Relaxed structures: Imm2 SrSi6N8(100) on P42/mnm MgSb2O6(100)

1 cell of SrSi6N8(100) on 1 of MgSb2O6(100), with [001] along [010]; the film is strained by −0.2% and −3.2% in the plane and +1.2% along its normal. The learned potential PET-MAD placed the film on the substrate, for up to three pairs of terminations. DFT then relaxed up to 6 Å on each side of the interface, with the rest of the substrate held and the rest of the film rigid, and the same atoms of each slab alone.

The interface (8 Mg, 40 N, 48 O, 16 Sb, 30 Si and 5 Sr atoms), relaxed in r2SCAN+rVV10:
147
Lattice="4.6503 0 0 0 9.2538 0 0 0 51.84" pbc="T T F"
O 2.917 2.961 6.592
O 2.921 6.292 6.592
O 3.145 0 6.722
Mg 2.368 4.627 7.565
Sb 2.409 1.557 7.7
Sb 2.41 7.695 7.699
O 1.311 0 8.425
O 1.269 3.017 8.537
O 1.268 6.237 8.536
O 3.696 4.627 9.142
O 3.679 1.556 9.176
O 3.677 7.698 9.177
Sb 4.636 3.082 10.027
Sb 4.635 6.173 10.027
Mg 0.024 0 10.054
O 0.942 1.589 10.937
O 0.886 4.628 10.905
O 0.942 7.665 10.938
O 3.221 0.001 11.492
O 3.256 3.043 11.455
O 3.256 6.211 11.456
Sb 2.325 1.55 12.371
Mg 2.325 4.627 12.371
Sb 2.325 7.703 12.371
O 1.437 0 13.259
O 1.404 3.041 13.291
O 1.404 6.212 13.291
O 3.729 1.585 13.775
O 3.762 4.627 13.807
O 3.729 7.668 13.775
Mg 0 0 14.696
Sb 0 3.076 14.696
Sb 0 6.177 14.696
O 0.921 1.585 15.617
O 0.888 4.627 15.584
O 0.921 7.668 15.617
O 3.213 0 16.133
O 3.246 3.041 16.1
O 3.246 6.212 16.1
Sb 2.325 1.55 17.021
Mg 2.325 4.627 17.021
Sb 2.325 7.703 17.021
O 1.437 0 17.909
O 1.404 3.041 17.942
O 1.404 6.212 17.942
O 3.729 1.585 18.425
O 3.729 7.668 18.425
O 3.762 4.627 18.458
Mg 0 0 19.346
Sb 0 3.076 19.346
Sb 0 6.177 19.346
O 0.902 1.598 20.294
O 0.869 4.627 20.257
O 0.902 7.656 20.294
O 3.18 0 20.736
O 3.202 3.053 20.707
O 3.202 6.201 20.707
Sb 2.348 1.554 21.657
Mg 2.327 4.627 21.698
Sb 2.348 7.7 21.657
O 1.475 0 22.567
O 1.479 3.006 22.706
O 1.479 6.248 22.707
O 3.888 1.596 22.914
O 3.888 7.658 22.914
O 3.901 4.627 22.993
Mg 4.609 0 23.923
Sb 4.617 3.085 24.021
Sb 4.617 6.17 24.021
N 2.872 0 25.017
O 2.916 2.938 24.993
O 2.916 6.317 24.993
O 0.58 4.627 25.139
N 0.649 1.693 25.47
N 0.65 7.561 25.47
Si 2.361 1.491 25.57
Si 2.361 7.764 25.571
Si 4.619 1.178 27.042
Sr 2.44 4.627 27.018
Si 4.62 8.077 27.042
N 2.976 1.67 27.178
N 2.977 7.585 27.18
N 0.65 1.841 28.493
N 0.65 7.415 28.493
N 0.301 4.628 28.684
Si 2.315 1.465 28.758
Si 2.316 7.79 28.759
Si 4.645 3.151 29.428
Si 4.646 6.105 29.429
N 2.576 0.001 29.516
N 2.973 2.801 29.629
N 2.974 6.456 29.631
Sr 0.077 0.005 31.061
N 0.642 2.939 31.063
Si 2.289 3.441 31.062
Si 2.29 5.814 31.064
N 0.644 6.318 31.063
N 2.966 2.805 32.516
N 2.968 6.449 32.518
N 2.647 0.002 32.715
Si 4.646 3.152 32.684
Si 4.646 6.104 32.681
Si 2.321 1.478 33.424
N 0.322 4.628 33.392
Si 2.321 7.779 33.422
N 0.641 1.822 33.588
N 0.642 7.431 33.589
Si 4.615 1.187 35.043
N 2.969 1.691 35.042
Sr 2.403 4.631 35.041
N 2.968 7.566 35.043
Si 4.614 8.068 35.042
N 0.643 1.822 36.498
N 0.64 7.432 36.495
Si 2.321 1.477 36.66
N 0.322 4.629 36.694
Si 2.32 7.779 36.664
N 2.647 0.001 37.372
Si 4.646 3.152 37.401
Si 4.646 6.105 37.404
N 2.967 2.804 37.569
N 2.966 6.449 37.568
Sr 0.077 0.005 39.021
N 0.642 2.939 39.022
Si 2.289 3.441 39.021
Si 2.29 5.814 39.023
N 0.644 6.318 39.022
N 2.96 2.82 40.482
N 2.961 6.435 40.484
Si 4.647 3.128 40.635
Si 4.648 6.128 40.636
N 2.674 9.252 40.687
Si 2.33 1.475 41.376
N 0.271 4.628 41.362
Si 2.329 7.778 41.379
N 0.645 1.805 41.53
N 0.645 7.449 41.535
Sr 2.342 4.625 42.77
N 3.009 1.738 42.996
N 3.01 7.519 43
Si 0.022 1.28 43.094
Si 0.023 7.983 43.096
Si 2.138 1.31 44.426
N 0.724 2.135 44.396
N 0.726 7.127 44.397
Si 2.145 7.946 44.432
N 2.692 0.004 45.245

The strained slab of Imm2 SrSi6N8(100) alone (40 N, 30 Si and 5 Sr atoms), relaxed in r2SCAN+rVV10:
75
Lattice="4.6503 0 0 0 9.2538 0 0 0 33.6" pbc="T T F"
N 2.651 0.002 6.583
Si 2.138 1.312 7.413
Si 2.138 7.947 7.414
N 0.731 2.157 7.47
N 0.732 7.102 7.47
Si 0.03 1.265 8.746
Si 0.03 7.995 8.746
N 3.016 1.705 8.854
N 3.017 7.554 8.855
Sr 2.307 4.629 9.018
N 0.651 1.798 10.314
N 0.651 7.461 10.314
Si 2.336 1.471 10.473
N 0.284 4.63 10.473
Si 2.336 7.788 10.473
N 2.672 0.003 11.188
Si 0.004 3.13 11.197
Si 0.005 6.13 11.197
N 2.968 2.821 11.36
N 2.968 6.439 11.362
Sr 0.085 0.006 12.819
N 0.65 2.941 12.82
Si 2.297 3.442 12.819
Si 2.297 5.816 12.821
N 0.651 6.32 12.82
N 2.973 2.807 14.273
N 2.975 6.451 14.276
Si 0.003 3.154 14.441
Si 0.003 6.105 14.438
N 2.655 0.004 14.472
N 0.329 4.63 15.149
Si 2.328 1.48 15.181
Si 2.328 7.781 15.179
N 0.649 1.824 15.345
N 0.649 7.432 15.346
Si 4.622 1.189 16.801
N 2.976 1.693 16.8
Sr 2.41 4.633 16.798
N 2.975 7.567 16.8
Si 4.622 8.069 16.799
N 0.65 1.824 18.256
N 0.648 7.434 18.253
Si 2.329 1.478 18.418
Si 2.328 7.781 18.421
N 0.33 4.631 18.452
N 2.654 0.003 19.129
Si 0.003 3.154 19.159
Si 0.003 6.107 19.161
N 2.974 2.805 19.326
N 2.974 6.451 19.325
Sr 0.085 0.006 20.778
N 0.65 2.941 20.78
Si 2.297 3.442 20.779
Si 2.297 5.816 20.78
N 0.651 6.32 20.779
N 2.967 2.821 22.24
N 2.968 6.437 22.242
N 2.681 0 22.445
Si 0.004 3.13 22.393
Si 0.005 6.13 22.394
Si 2.337 1.477 23.133
N 0.278 4.629 23.12
Si 2.337 7.78 23.136
N 0.652 1.806 23.288
N 0.652 7.451 23.293
Sr 2.349 4.627 24.527
N 3.016 1.74 24.753
N 3.017 7.521 24.757
Si 0.029 1.281 24.851
Si 0.031 7.984 24.853
Si 2.145 1.312 26.184
N 0.732 2.136 26.153
N 0.733 7.129 26.155
Si 2.152 7.948 26.19
N 2.699 0.006 27.002
